Relaxed structures from a DFT study of the CsCl-type NiAl(110) / 6.9 B atoms per nm² / CsCl-type NiAl(110) junction

They can include metastable forms and reference structures, such as a clean host or a free molecule. Learned potentials proposed many of the starting structures, and made any amorphous part.

The stack (53 Al, 4 B and 53 Ni atoms), relaxed in r2SCAN under constraints:
110
Lattice="7.0148 0 0 2.3382 8.267 0 0 0 34" pbc="T T F"
Ni 3.507 0 6.5
Al 5.846 0.827 6.5
Ni 1.169 1.653 6.5
Al 3.507 2.48 6.5
Ni 5.846 3.307 6.5
Al 1.169 4.133 6.5
Ni 3.507 4.96 6.5
Al 5.846 5.787 6.5
Ni 8.184 6.614 6.5
Al 3.507 7.44 6.5
Ni 0 0 8.525
Al 2.338 0.827 8.525
Ni 4.676 1.653 8.525
Al 7.015 2.48 8.525
Ni 2.338 3.307 8.525
Al 4.676 4.133 8.525
Ni 7.015 4.96 8.525
Al 2.338 5.787 8.525
Ni 4.676 6.614 8.525
Al 7.015 7.44 8.525
Ni 1.176 1.651 10.533
Ni 5.85 3.307 10.521
Al 1.175 4.13 10.541
Ni 3.505 4.952 10.523
Al 5.85 5.783 10.528
Al 3.488 7.444 10.548
Al 5.831 0.825 10.556
Al 3.509 2.463 10.554
Ni 8.173 6.622 10.552
Ni 5.828 8.246 10.567
Al 7.002 2.485 12.537
Al 4.685 4.113 12.537
Ni 7.014 4.968 12.55
Al 2.33 5.776 12.543
Ni 4.665 6.566 12.516
Ni 6.97 0.016 12.597
Al 2.346 0.799 12.596
Ni 4.679 1.658 12.614
Ni 2.341 3.286 12.578
Al 6.982 7.464 12.627
Ni 1.1 1.635 14.53
Ni 3.557 4.943 14.531
Al 5.865 5.812 14.54
Al 3.508 7.376 14.507
Al 3.485 2.512 14.625
Ni 5.864 3.313 14.575
Al 1.204 4.111 14.579
Ni 8.2 6.571 14.591
Al 5.786 0.81 14.696
Ni 3.349 0.116 14.983
B 2.135 1.478 16.194
Ni 7.016 4.936 16.522
Ni 0.505 0.085 16.585
Al 7.044 2.491 16.599
Al 4.67 4.011 16.619
Al 2.391 5.74 16.562
Ni 4.723 6.436 16.564
Al 7.163 7.381 16.652
B 2.661 0.08 17.024
Ni 4.165 1.611 16.951
B 3.292 3.07 18.167
Ni 1.704 1.602 18.285
Al 1.24 4.031 18.478
Al 6.059 0.728 18.567
Ni 3.593 4.962 18.588
Al 5.984 5.575 18.602
Ni 8.321 6.47 18.638
Al 3.665 7.346 18.646
Ni 6.089 8.069 18.72
B 3.874 1.764 19.034
Ni 2.684 3.027 20.237
Al 7.281 2.287 20.522
Al 4.907 3.89 20.514
Al 2.517 0.607 20.648
Ni 7.199 4.742 20.615
Al 2.511 5.57 20.633
Ni 4.84 6.387 20.598
Ni 2.498 8.08 20.648
Ni 4.934 1.407 20.664
Al 7.209 7.196 20.684
Ni 1.351 1.416 22.638
Al 3.695 2.274 22.6
Ni 6.062 3.08 22.58
Al 1.402 3.873 22.576
Ni 3.726 4.731 22.625
Al 6.035 5.558 22.632
Al 3.703 7.207 22.635
Ni 6.038 8.061 22.649
Al 6.05 0.591 22.671
Ni 8.382 6.345 22.651
Al 2.54 0.597 24.644
Ni 4.879 1.423 24.644
Al 7.217 2.25 24.644
Ni 2.54 3.077 24.644
Al 4.879 3.904 24.644
Ni 7.217 4.73 24.644
Al 2.54 5.557 24.644
Ni 4.879 6.384 24.644
Al 7.217 7.21 24.644
Ni 2.54 8.037 24.644
Al 6.048 0.597 26.669
Ni 1.371 1.423 26.669
Al 3.709 2.25 26.669
Ni 6.048 3.077 26.669
Al 1.371 3.904 26.669
Ni 3.709 4.73 26.669
Al 6.048 5.557 26.669
Ni 8.386 6.384 26.669
Al 3.709 7.21 26.669
Ni 6.048 8.037 26.669

The stack (53 Al, 4 B and 53 Ni atoms), relaxed in r2SCAN under constraints:
110
Lattice="7.0148 0 0 2.3382 8.267 0 0 0 34" pbc="T T F"
Ni 3.507 0 6.5
Al 5.846 0.827 6.5
Ni 1.169 1.653 6.5
Al 3.507 2.48 6.5
Ni 5.846 3.307 6.5
Al 1.169 4.133 6.5
Ni 3.507 4.96 6.5
Al 5.846 5.787 6.5
Ni 8.184 6.614 6.5
Al 3.507 7.44 6.5
Ni 0 0 8.525
Al 2.338 0.827 8.525
Ni 4.676 1.653 8.525
Al 7.015 2.48 8.525
Ni 2.338 3.307 8.525
Al 4.676 4.133 8.525
Ni 7.015 4.96 8.525
Al 2.338 5.787 8.525
Ni 4.676 6.614 8.525
Al 7.015 7.44 8.525
Al 5.848 0.832 10.55
Al 1.174 4.129 10.546
Ni 3.514 4.955 10.53
Al 5.844 5.786 10.542
Ni 8.191 6.613 10.508
Ni 5.834 8.264 10.526
Ni 1.167 1.661 10.557
Al 3.501 2.483 10.56
Ni 5.842 3.314 10.551
Al 3.504 7.446 10.554
Ni 7.041 4.984 12.545
Al 2.352 5.795 12.528
Al 7.041 7.434 12.516
Ni 0.011 0.038 12.6
Al 2.336 0.829 12.586
Ni 4.66 1.642 12.569
Al 6.968 2.514 12.591
Ni 2.301 3.296 12.615
Al 4.686 4.12 12.593
Ni 4.684 6.607 12.572
Ni 8.206 6.581 14.545
Ni 5.998 8.164 14.549
Ni 1.036 1.757 14.633
Al 3.486 2.491 14.574
Al 8.179 4.157 14.641
Ni 3.481 4.996 14.552
Al 5.834 5.747 14.574
Al 3.512 7.468 14.576
Al 5.849 0.815 14.65
Ni 5.872 3.23 14.844
B 2.391 0.757 15.756
Ni 4.322 1.482 16.596
B 1.245 1.676 16.589
B 7.084 2.911 16.608
Al 4.518 4.161 16.596
Ni 6.934 4.943 16.596
Al 2.385 5.822 16.595
Ni 4.812 6.936 16.596
Al 7.201 7.397 16.595
B 2.392 0.766 17.435
Ni 5.867 3.24 18.357
Al 5.846 0.824 18.539
Ni 1.029 1.772 18.544
Al 3.482 2.501 18.616
Al 8.178 4.17 18.555
Ni 3.482 5.006 18.638
Al 5.834 5.757 18.617
Ni 8.205 6.592 18.647
Al 3.51 7.48 18.613
Ni 5.997 8.171 18.641
Ni 7.023 0.052 20.59
Al 2.333 0.844 20.602
Ni 4.658 1.657 20.62
Al 6.967 2.527 20.599
Ni 2.299 3.309 20.576
Al 4.684 4.135 20.599
Ni 7.039 4.999 20.648
Ni 4.682 6.623 20.617
Al 2.351 5.809 20.663
Al 7.039 7.449 20.676
Al 5.845 0.852 22.64
Ni 1.165 1.679 22.632
Al 3.499 2.502 22.63
Ni 5.84 3.333 22.64
Al 8.187 4.148 22.645
Al 5.841 5.806 22.649
Al 3.502 7.466 22.636
Ni 3.493 0.017 22.664
Ni 3.512 4.975 22.662
Ni 8.188 6.632 22.683
Ni 7.012 0.023 24.665
Al 2.335 0.85 24.665
Ni 4.673 1.677 24.665
Al 7.012 2.504 24.665
Ni 2.335 3.33 24.665
Al 4.673 4.157 24.665
Ni 7.012 4.984 24.665
Al 2.335 5.81 24.665
Ni 4.673 6.637 24.665
Al 7.012 7.464 24.665
Ni 3.504 0.023 26.69
Al 5.843 0.85 26.69
Ni 1.166 1.677 26.69
Al 3.504 2.504 26.69
Ni 5.843 3.33 26.69
Al 8.181 4.157 26.69
Ni 3.504 4.984 26.69
Al 5.843 5.81 26.69
Ni 8.181 6.637 26.69
Al 3.504 7.464 26.69

The stack (48 Al, 4 B and 48 Ni atoms), relaxed in r2SCAN under constraints:
100
Lattice="7.0148 0 0 2.3382 8.267 0 0 0 34" pbc="T T F"
Ni 3.507 0 6.5
Al 5.846 0.827 6.5
Ni 1.169 1.653 6.5
Al 3.507 2.48 6.5
Ni 5.846 3.307 6.5
Al 1.169 4.133 6.5
Ni 3.507 4.96 6.5
Al 5.846 5.787 6.5
Ni 8.184 6.614 6.5
Al 3.507 7.44 6.5
Ni 0 0 8.525
Al 2.338 0.827 8.525
Ni 4.676 1.653 8.525
Al 7.015 2.48 8.525
Ni 2.338 3.307 8.525
Al 4.676 4.133 8.525
Ni 7.015 4.96 8.525
Al 2.338 5.787 8.525
Ni 4.676 6.614 8.525
Al 7.015 7.44 8.525
Ni 3.498 0.022 10.51
Al 5.853 0.821 10.523
Ni 1.179 1.632 10.501
Al 3.495 2.502 10.546
Ni 5.843 3.328 10.532
Ni 3.512 4.962 10.527
Al 1.204 4.113 10.566
Al 5.835 5.811 10.561
Ni 8.203 6.583 10.557
Al 3.514 7.411 10.599
Al 2.26 0.802 12.509
Ni 4.661 1.7 12.505
Al 7.046 2.473 12.487
Ni 7.037 4.979 12.53
Al 6.983 7.515 12.508
Al 4.661 4.185 12.57
Al 2.358 5.781 12.633
Ni 9.293 8.257 12.595
Ni 2.439 3.23 12.821
Ni 4.781 6.581 12.961
B 4.069 2.578 14.205
B 6.01 5.328 14.194
Ni 5.898 3.339 14.448
Ni 3.34 0.457 14.588
Al 5.702 0.892 14.592
Ni 0.981 1.699 14.589
Al 8.147 4.232 14.603
Ni 7.774 6.664 14.597
Al 3.299 7.468 14.663
B 5.458 6.682 14.992
B 2.734 2.583 15.09
Al 4.26 4.053 16.341
Ni 6.45 5.157 16.277
Ni 6.775 0.069 16.623
Al 6.662 2.578 16.603
Al 1.984 5.896 16.609
Al 6.717 7.672 16.636
Al 2.082 0.961 16.662
Ni 1.961 3.44 16.711
Ni 4.335 6.684 16.696
Al 5.516 1.006 18.582
Ni 0.854 1.826 18.61
Al 3.213 2.597 18.611
Ni 5.492 3.477 18.56
Al 7.812 4.327 18.604
Ni 3.196 5.067 18.575
Al 5.551 5.915 18.601
Ni 7.876 6.816 18.643
Ni 3.183 0.116 18.667
Al 3.19 7.577 18.662
Ni 6.695 0.174 20.642
Al 2.012 0.982 20.649
Ni 4.352 1.788 20.638
Al 6.685 2.641 20.622
Ni 2.016 3.464 20.627
Al 4.353 4.277 20.627
Ni 6.693 5.104 20.627
Al 2.026 5.934 20.629
Ni 4.372 6.758 20.642
Al 6.705 7.585 20.656
Ni 3.188 0.148 22.656
Al 5.526 0.975 22.656
Ni 0.849 1.802 22.656
Al 3.188 2.628 22.656
Ni 5.526 3.455 22.656
Al 7.864 4.282 22.656
Ni 3.188 5.109 22.656
Al 5.526 5.935 22.656
Ni 7.864 6.762 22.656
Al 3.188 7.589 22.656
Ni 6.695 0.148 24.681
Al 2.018 0.975 24.681
Ni 4.357 1.802 24.681
Al 6.695 2.628 24.681
Ni 2.018 3.455 24.681
Al 4.357 4.282 24.681
Ni 6.695 5.109 24.681
Al 2.018 5.935 24.681
Ni 4.357 6.762 24.681
Al 6.695 7.589 24.681

The stack (53 Al, 4 B and 53 Ni atoms), relaxed in r2SCAN under constraints:
110
Lattice="7.0148 0 0 2.3382 8.267 0 0 0 34" pbc="T T F"
Ni 3.507 0 6.5
Al 5.846 0.827 6.5
Ni 1.169 1.653 6.5
Al 3.507 2.48 6.5
Ni 5.846 3.307 6.5
Al 1.169 4.133 6.5
Ni 3.507 4.96 6.5
Al 5.846 5.787 6.5
Ni 8.184 6.614 6.5
Al 3.507 7.44 6.5
Ni 0 0 8.525
Al 2.338 0.827 8.525
Ni 4.676 1.653 8.525
Al 7.015 2.48 8.525
Ni 2.338 3.307 8.525
Al 4.676 4.133 8.525
Ni 7.015 4.96 8.525
Al 2.338 5.787 8.525
Ni 4.676 6.614 8.525
Al 7.015 7.44 8.525
Ni 1.179 1.654 10.539
Al 3.507 2.48 10.546
Ni 5.852 3.284 10.511
Ni 3.499 4.973 10.517
Ni 8.179 6.606 10.549
Ni 3.505 0.014 10.561
Al 5.848 0.814 10.555
Al 8.181 4.134 10.556
Al 5.846 5.792 10.551
Al 3.507 7.444 10.568
Al 7.061 2.45 12.545
Al 4.699 4.129 12.48
Al 2.307 0.839 12.601
Ni 4.67 1.648 12.583
Ni 2.367 3.327 12.583
Ni 7.015 4.959 12.601
Al 2.326 5.797 12.572
Ni 4.678 6.61 12.615
Al 6.988 7.443 12.573
Ni 9.325 8.248 12.621
Ni 5.871 3.251 14.434
Ni 3.602 4.874 14.507
Ni 3.469 0.042 14.599
Al 1.19 4.148 14.61
Ni 8.089 6.722 14.628
Al 3.525 7.418 14.621
Al 5.823 0.844 14.687
Al 3.49 2.442 14.654
Al 5.874 5.763 14.696
Ni 1.114 1.648 14.773
B 2.384 5.803 15.834
B 4.739 3.962 15.878
Al 6.759 2.836 16.672
Ni 2.658 3.745 16.699
Ni 7.62 5.322 16.715
Ni 4.281 6.02 16.689
Al 6.818 7.593 16.688
Ni 2.313 7.842 16.686
Al 2.26 0.872 16.766
B 4.77 3.999 17.469
B 2.4 5.815 17.585
Al 5.956 0.906 18.665
Al 3.501 2.437 18.717
Al 5.905 5.792 18.689
Ni 3.53 0.046 18.785
Al 1.22 4.118 18.776
Ni 8.111 6.788 18.752
Al 3.558 7.457 18.761
Ni 5.888 3.296 18.912
Ni 3.653 4.861 18.872
Al 2.342 0.856 20.758
Ni 4.717 1.656 20.76
Al 7.105 2.457 20.793
Ni 2.422 3.347 20.809
Ni 7.051 4.961 20.769
Al 2.361 5.808 20.783
Ni 4.711 6.632 20.758
Al 7.021 7.452 20.804
Ni 2.335 8.248 20.786
Al 4.746 4.142 20.891
Ni 3.539 0.022 22.81
Al 5.882 0.831 22.817
Ni 1.216 1.662 22.812
Al 3.554 2.482 22.824
Al 1.203 4.143 22.816
Ni 3.531 4.97 22.838
Al 5.885 5.8 22.816
Ni 8.223 6.623 22.811
Al 3.549 7.45 22.809
Ni 5.9 3.292 22.854
Ni 0.041 0.008 24.842
Al 2.38 0.835 24.842
Ni 4.718 1.662 24.842
Al 7.056 2.488 24.842
Ni 2.38 3.315 24.842
Al 4.718 4.142 24.842
Ni 7.056 4.968 24.842
Al 2.38 5.795 24.842
Ni 4.718 6.622 24.842
Al 7.056 7.449 24.842
Ni 3.549 0.008 26.867
Al 5.887 0.835 26.867
Ni 1.211 1.662 26.867
Al 3.549 2.488 26.867
Ni 5.887 3.315 26.867
Al 1.211 4.142 26.867
Ni 3.549 4.968 26.867
Al 5.887 5.795 26.867
Ni 8.225 6.622 26.867
Al 3.549 7.449 26.867

One of the parted halves (33 Al, 4 B and 33 Ni atoms), relaxed in r2SCAN with the first 20 atoms held:
70
Lattice="7.0148 0 0 2.3382 8.267 0 0 0 34" pbc="T T F"
Ni 3.507 0 6.5
Al 5.846 0.827 6.5
Ni 1.169 1.653 6.5
Al 3.507 2.48 6.5
Ni 5.846 3.307 6.5
Al 1.169 4.133 6.5
Ni 3.507 4.96 6.5
Al 5.846 5.787 6.5
Ni 8.184 6.614 6.5
Al 3.507 7.44 6.5
Ni 0 0 8.525
Al 2.338 0.827 8.525
Ni 4.676 1.653 8.525
Al 7.015 2.48 8.525
Ni 2.338 3.307 8.525
Al 4.676 4.133 8.525
Ni 7.015 4.96 8.525
Al 2.338 5.787 8.525
Ni 4.676 6.614 8.525
Al 7.015 7.44 8.525
Ni 3.506 0.001 10.548
Al 5.846 0.827 10.543
Ni 1.172 1.652 10.542
Al 3.513 2.48 10.546
Ni 5.856 3.311 10.531
Al 1.175 4.135 10.54
Ni 3.509 4.962 10.531
Al 5.847 5.79 10.543
Ni 8.177 6.614 10.547
Al 3.503 7.444 10.546
Ni 4.685 6.625 12.548
Ni 6.997 0.004 12.568
Al 2.349 0.831 12.58
Ni 4.697 1.663 12.565
Al 7.03 2.478 12.575
Ni 2.346 3.317 12.553
Al 4.683 4.14 12.559
Ni 7.02 4.96 12.552
Al 2.336 5.791 12.567
Al 7.003 7.458 12.6
Al 3.507 7.437 14.539
Al 5.848 0.815 14.614
Ni 1.188 1.656 14.592
Al 3.513 2.485 14.564
Ni 5.863 3.305 14.578
Al 1.192 4.121 14.588
Ni 3.517 4.966 14.588
Al 5.851 5.806 14.557
Ni 8.173 6.621 14.622
Ni 3.468 0.04 14.689
Ni 7.015 4.978 16.538
Ni 0.22 0.025 16.562
Ni 4.647 1.657 16.634
Al 6.968 2.502 16.599
Ni 2.366 3.199 16.62
Al 4.734 4.169 16.554
Al 2.32 5.738 16.6
Ni 4.627 6.625 16.562
Al 6.948 7.459 16.682
B 2.306 0.225 17.166
B 3.108 1.533 17.896
B 4.103 2.867 18.155
Ni 1.196 1.501 18.36
Ni 3.431 4.747 18.548
Ni 8.109 6.472 18.522
Al 5.925 0.682 18.55
Al 5.762 5.779 18.615
Al 7.965 4.093 18.654
Al 3.37 7.235 18.708
B 2.622 2.849 18.854

One of the parted halves (28 Al, 4 B and 28 Ni atoms), relaxed in r2SCAN with the first 20 atoms held:
60
Lattice="7.0148 0 0 2.3382 8.267 0 0 0 34" pbc="T T F"
Al 2.54 0.597 24.644
Ni 4.879 1.423 24.644
Al 7.217 2.25 24.644
Ni 2.54 3.077 24.644
Al 4.879 3.904 24.644
Ni 7.217 4.73 24.644
Al 2.54 5.557 24.644
Ni 4.879 6.384 24.644
Al 7.217 7.21 24.644
Ni 2.54 8.037 24.644
Al 6.048 0.597 26.669
Ni 1.371 1.423 26.669
Al 3.709 2.25 26.669
Ni 6.048 3.077 26.669
Al 1.371 3.904 26.669
Ni 3.709 4.73 26.669
Al 6.048 5.557 26.669
Ni 8.386 6.384 26.669
Al 3.709 7.21 26.669
Ni 6.048 8.037 26.669
B 1.661 1.651 16.305
B 1.614 3.337 16.341
Al 6.654 2.301 16.437
Al 4.878 4.19 16.556
Ni 7.238 4.771 16.595
Al 2.556 5.592 16.552
Al 7.343 7.314 16.596
Ni 5.009 6.608 16.701
Ni 2.708 8.259 16.688
B 2.446 0.338 16.917
Ni 3.262 2.502 17.199
Ni 3.696 0.182 18.47
Al 6.081 0.637 18.611
Ni 1.442 1.479 18.58
Al 1.329 3.921 18.579
Al 6.083 5.623 18.608
Ni 8.461 6.373 18.632
Al 3.752 7.204 18.634
Ni 3.703 4.645 18.652
B 3.694 2.254 19.077
Al 2.517 0.564 20.617
Ni 4.816 1.416 20.56
Al 7.195 2.267 20.558
Ni 2.535 3.043 20.556
Al 4.913 3.845 20.551
Ni 7.219 4.767 20.648
Al 2.543 5.546 20.629
Ni 4.868 6.298 20.634
Al 7.195 7.232 20.571
Ni 2.543 8.032 20.619
Al 6.039 0.595 22.618
Ni 1.355 1.418 22.619
Al 3.699 2.241 22.63
Ni 6.047 3.07 22.602
Al 1.372 3.892 22.63
Ni 3.714 4.704 22.628
Al 6.04 5.551 22.645
Ni 8.371 6.375 22.629
Al 3.706 7.197 22.634
Ni 6.049 8.037 22.617

One of the parted halves (25 Al and 25 Ni atoms), relaxed in r2SCAN with the first 20 atoms held:
50
Lattice="7.0148 0 0 2.3382 8.267 0 0 0 34" pbc="T T F"
Ni 3.507 0 6.5
Al 5.846 0.827 6.5
Ni 1.169 1.653 6.5
Al 3.507 2.48 6.5
Ni 5.846 3.307 6.5
Al 1.169 4.133 6.5
Ni 3.507 4.96 6.5
Al 5.846 5.787 6.5
Ni 8.184 6.614 6.5
Al 3.507 7.44 6.5
Ni 0 0 8.525
Al 2.338 0.827 8.525
Ni 4.676 1.653 8.525
Al 7.015 2.48 8.525
Ni 2.338 3.307 8.525
Al 4.676 4.133 8.525
Ni 7.015 4.96 8.525
Al 2.338 5.787 8.525
Ni 4.676 6.614 8.525
Al 7.015 7.44 8.525
Ni 3.508 0 10.549
Al 5.846 0.827 10.539
Ni 1.169 1.653 10.549
Al 3.508 2.48 10.539
Ni 5.846 3.307 10.549
Al 1.169 4.133 10.539
Ni 3.507 4.96 10.549
Al 5.846 5.787 10.539
Ni 8.184 6.614 10.549
Al 3.508 7.44 10.539
Ni 0 0 12.543
Ni 4.677 1.653 12.543
Ni 2.339 3.307 12.543
Ni 7.015 4.96 12.542
Ni 4.677 6.614 12.543
Al 2.339 0.827 12.573
Al 7.015 2.48 12.573
Al 4.677 4.134 12.573
Al 2.339 5.787 12.573
Al 7.015 7.44 12.573
Ni 3.508 0 14.486
Ni 1.17 1.654 14.486
Ni 5.846 3.307 14.486
Ni 3.508 4.96 14.486
Ni 8.184 6.614 14.486
Al 5.846 0.827 14.658
Al 3.508 2.48 14.659
Al 1.169 4.133 14.658
Al 5.846 5.787 14.658
Al 3.508 7.44 14.658

One of the parted halves (28 Al, 4 B and 28 Ni atoms), relaxed in r2SCAN with the first 20 atoms held:
60
Lattice="7.0148 0 0 2.3382 8.267 0 0 0 34" pbc="T T F"
Al 2.54 0.597 24.644
Ni 4.879 1.423 24.644
Al 7.217 2.25 24.644
Ni 2.54 3.077 24.644
Al 4.879 3.904 24.644
Ni 7.217 4.73 24.644
Al 2.54 5.557 24.644
Ni 4.879 6.384 24.644
Al 7.217 7.21 24.644
Ni 2.54 8.037 24.644
Al 6.048 0.597 26.669
Ni 1.371 1.423 26.669
Al 3.709 2.25 26.669
Ni 6.048 3.077 26.669
Al 1.371 3.904 26.669
Ni 3.709 4.73 26.669
Al 6.048 5.557 26.669
Ni 8.386 6.384 26.669
Al 3.709 7.21 26.669
Ni 6.048 8.037 26.669
B 5.779 1.191 16.306
Al 7.465 2.587 16.43
Al 2.419 5.813 16.497
Al 7.111 7.448 16.464
Ni 0.391 0.103 16.637
Ni 7.093 4.983 16.617
Al 4.918 3.843 16.695
Ni 4.792 6.449 16.719
B 2.462 0.154 16.938
Ni 4.054 1.536 17.075
B 3.283 3.058 18.153
Ni 1.816 1.577 18.276
Al 1.271 4.043 18.482
Al 6.01 0.714 18.58
Ni 3.624 4.923 18.586
Al 6.017 5.556 18.632
Ni 8.319 6.491 18.626
Al 3.613 7.338 18.644
Ni 5.969 7.988 18.66
B 3.829 1.712 19.087
Ni 2.704 3.036 20.251
Al 7.292 2.279 20.509
Al 4.928 3.893 20.528
Al 2.505 0.596 20.65
Ni 7.215 4.727 20.627
Al 2.506 5.573 20.618
Ni 4.829 6.393 20.595
Ni 4.942 1.429 20.676
Al 7.188 7.2 20.655
Ni 2.47 8.066 20.653
Ni 1.346 1.408 22.639
Al 3.695 2.27 22.606
Ni 6.072 3.081 22.596
Al 1.406 3.873 22.583
Ni 3.726 4.726 22.612
Al 6.034 5.56 22.63
Ni 8.371 6.345 22.639
Al 3.697 7.201 22.637
Ni 6.038 8.058 22.641
Al 6.046 0.586 22.674

One of the parted halves (33 Al, 4 B and 33 Ni atoms), relaxed in r2SCAN with the first 20 atoms held:
70
Lattice="7.0148 0 0 2.3382 8.267 0 0 0 34" pbc="T T F"
Al 2.54 0.597 24.644
Ni 4.879 1.423 24.644
Al 7.217 2.25 24.644
Ni 2.54 3.077 24.644
Al 4.879 3.904 24.644
Ni 7.217 4.73 24.644
Al 2.54 5.557 24.644
Ni 4.879 6.384 24.644
Al 7.217 7.21 24.644
Ni 2.54 8.037 24.644
Al 6.048 0.597 26.669
Ni 1.371 1.423 26.669
Al 3.709 2.25 26.669
Ni 6.048 3.077 26.669
Al 1.371 3.904 26.669
Ni 3.709 4.73 26.669
Al 6.048 5.557 26.669
Ni 8.386 6.384 26.669
Al 3.709 7.21 26.669
Ni 6.048 8.037 26.669
Al 3.499 7.397 14.34
Al 3.461 2.516 14.548
Al 1.211 4.145 14.485
Al 5.891 5.853 14.494
Al 5.728 0.826 14.647
Ni 1.036 1.713 14.553
Ni 3.581 4.954 14.609
Ni 5.832 3.325 14.666
Ni 8.262 6.589 14.693
Ni 3.294 0.111 15.056
B 2.099 1.434 16.113
Ni 7.006 4.941 16.528
Ni 0.503 0.05 16.565
Al 7.025 2.49 16.58
Al 4.657 4.005 16.613
Al 2.408 5.741 16.555
Ni 4.752 6.44 16.612
Al 7.172 7.396 16.636
B 2.645 0.09 17.029
Ni 4.138 1.612 16.988
Ni 1.717 1.612 18.237
B 3.297 3.081 18.186
Al 1.234 4.032 18.465
Al 6.056 0.728 18.557
Ni 3.593 4.971 18.584
Al 5.988 5.564 18.604
Ni 8.325 6.475 18.632
Al 3.655 7.359 18.652
Ni 6.074 8.049 18.712
B 3.879 1.751 19.036
Ni 2.682 3.021 20.221
Al 7.281 2.285 20.516
Al 4.903 3.896 20.518
Al 2.517 0.608 20.646
Ni 7.199 4.737 20.61
Al 2.511 5.57 20.631
Ni 4.841 6.398 20.596
Ni 4.939 1.414 20.668
Al 7.209 7.197 20.679
Ni 2.494 8.078 20.657
Ni 1.352 1.418 22.635
Al 3.695 2.276 22.599
Ni 6.062 3.081 22.581
Al 1.402 3.876 22.575
Ni 3.728 4.736 22.628
Al 6.037 5.56 22.63
Ni 8.381 6.348 22.647
Al 3.704 7.209 22.636
Ni 6.04 8.063 22.648
Al 6.049 0.592 22.673

One of the parted halves (33 Al, 4 B and 33 Ni atoms), relaxed in r2SCAN with the first 20 atoms held:
70
Lattice="7.0148 0 0 2.3382 8.267 0 0 0 34" pbc="T T F"
Ni 3.507 0 6.5
Al 5.846 0.827 6.5
Ni 1.169 1.653 6.5
Al 3.507 2.48 6.5
Ni 5.846 3.307 6.5
Al 1.169 4.133 6.5
Ni 3.507 4.96 6.5
Al 5.846 5.787 6.5
Ni 8.184 6.614 6.5
Al 3.507 7.44 6.5
Ni 0 0 8.525
Al 2.338 0.827 8.525
Ni 4.676 1.653 8.525
Al 7.015 2.48 8.525
Ni 2.338 3.307 8.525
Al 4.676 4.133 8.525
Ni 7.015 4.96 8.525
Al 2.338 5.787 8.525
Ni 4.676 6.614 8.525
Al 7.015 7.44 8.525
Ni 1.175 1.657 10.54
Ni 5.857 3.321 10.53
Al 1.181 4.137 10.538
Ni 3.514 4.955 10.525
Al 5.854 5.793 10.536
Ni 8.183 6.631 10.543
Al 5.84 0.836 10.553
Al 3.515 2.474 10.554
Al 3.501 7.449 10.551
Ni 5.839 8.257 10.552
Ni 7.039 4.98 12.544
Al 2.354 5.792 12.537
Ni 4.694 6.596 12.544
Ni 6.987 0.039 12.589
Al 2.355 0.82 12.579
Ni 4.687 1.67 12.6
Al 7.001 2.507 12.556
Ni 2.35 3.315 12.573
Al 4.704 4.127 12.556
Al 6.998 7.476 12.613
Ni 1.111 1.65 14.532
Ni 3.567 4.955 14.543
Al 5.894 5.781 14.549
Ni 8.208 6.573 14.545
Al 3.508 7.404 14.512
Al 3.484 2.526 14.593
Al 1.199 4.12 14.599
Al 5.821 0.81 14.703
Ni 5.841 3.287 14.674
Ni 3.405 0.061 14.87
B 2.209 1.405 16.122
Al 2.418 5.819 16.527
Ni 4.762 6.475 16.517
Ni 0.587 0.092 16.638
Ni 7.031 4.928 16.582
Al 7.183 7.374 16.62
Ni 4.28 1.603 16.727
Al 7.11 2.477 16.66
Al 4.676 4.036 16.731
B 2.772 0.086 17.061
Ni 2.026 1.652 18.172
Al 1.426 4.059 18.418
Ni 3.563 5.122 18.495
Ni 8.338 6.514 18.528
Al 6.1 0.703 18.564
B 3.435 3.181 18.553
Al 5.965 5.714 18.659
Ni 6.196 8.124 18.698
B 4.105 1.755 18.831
Al 3.751 7.461 18.801

One of the parted halves (20 Al and 20 Ni atoms), relaxed in r2SCAN with the first 20 atoms held:
40
Lattice="7.0148 0 0 2.3382 8.267 0 0 0 34" pbc="T T F"
Al 2.54 0.597 24.644
Ni 4.879 1.423 24.644
Al 7.217 2.25 24.644
Ni 2.54 3.077 24.644
Al 4.879 3.904 24.644
Ni 7.217 4.73 24.644
Al 2.54 5.557 24.644
Ni 4.879 6.384 24.644
Al 7.217 7.21 24.644
Ni 2.54 8.037 24.644
Al 6.048 0.597 26.669
Ni 1.371 1.423 26.669
Al 3.709 2.25 26.669
Ni 6.048 3.077 26.669
Al 1.371 3.904 26.669
Ni 3.709 4.73 26.669
Al 6.048 5.557 26.669
Ni 8.386 6.384 26.669
Al 3.709 7.21 26.669
Ni 6.048 8.037 26.669
Al 2.54 0.596 20.536
Al 7.217 2.25 20.536
Al 4.878 3.903 20.535
Al 2.54 5.557 20.535
Al 7.217 7.21 20.535
Ni 4.878 1.423 20.715
Ni 2.54 3.077 20.715
Ni 7.216 4.73 20.715
Ni 4.879 6.383 20.715
Ni 2.54 8.037 20.715
Al 6.048 0.597 22.623
Al 3.709 2.25 22.623
Al 1.371 3.903 22.623
Al 6.048 5.557 22.623
Al 3.71 7.21 22.623
Ni 1.371 1.423 22.653
Ni 6.047 3.077 22.653
Ni 3.709 4.73 22.653
Ni 8.386 6.383 22.653
Ni 6.048 8.037 22.653
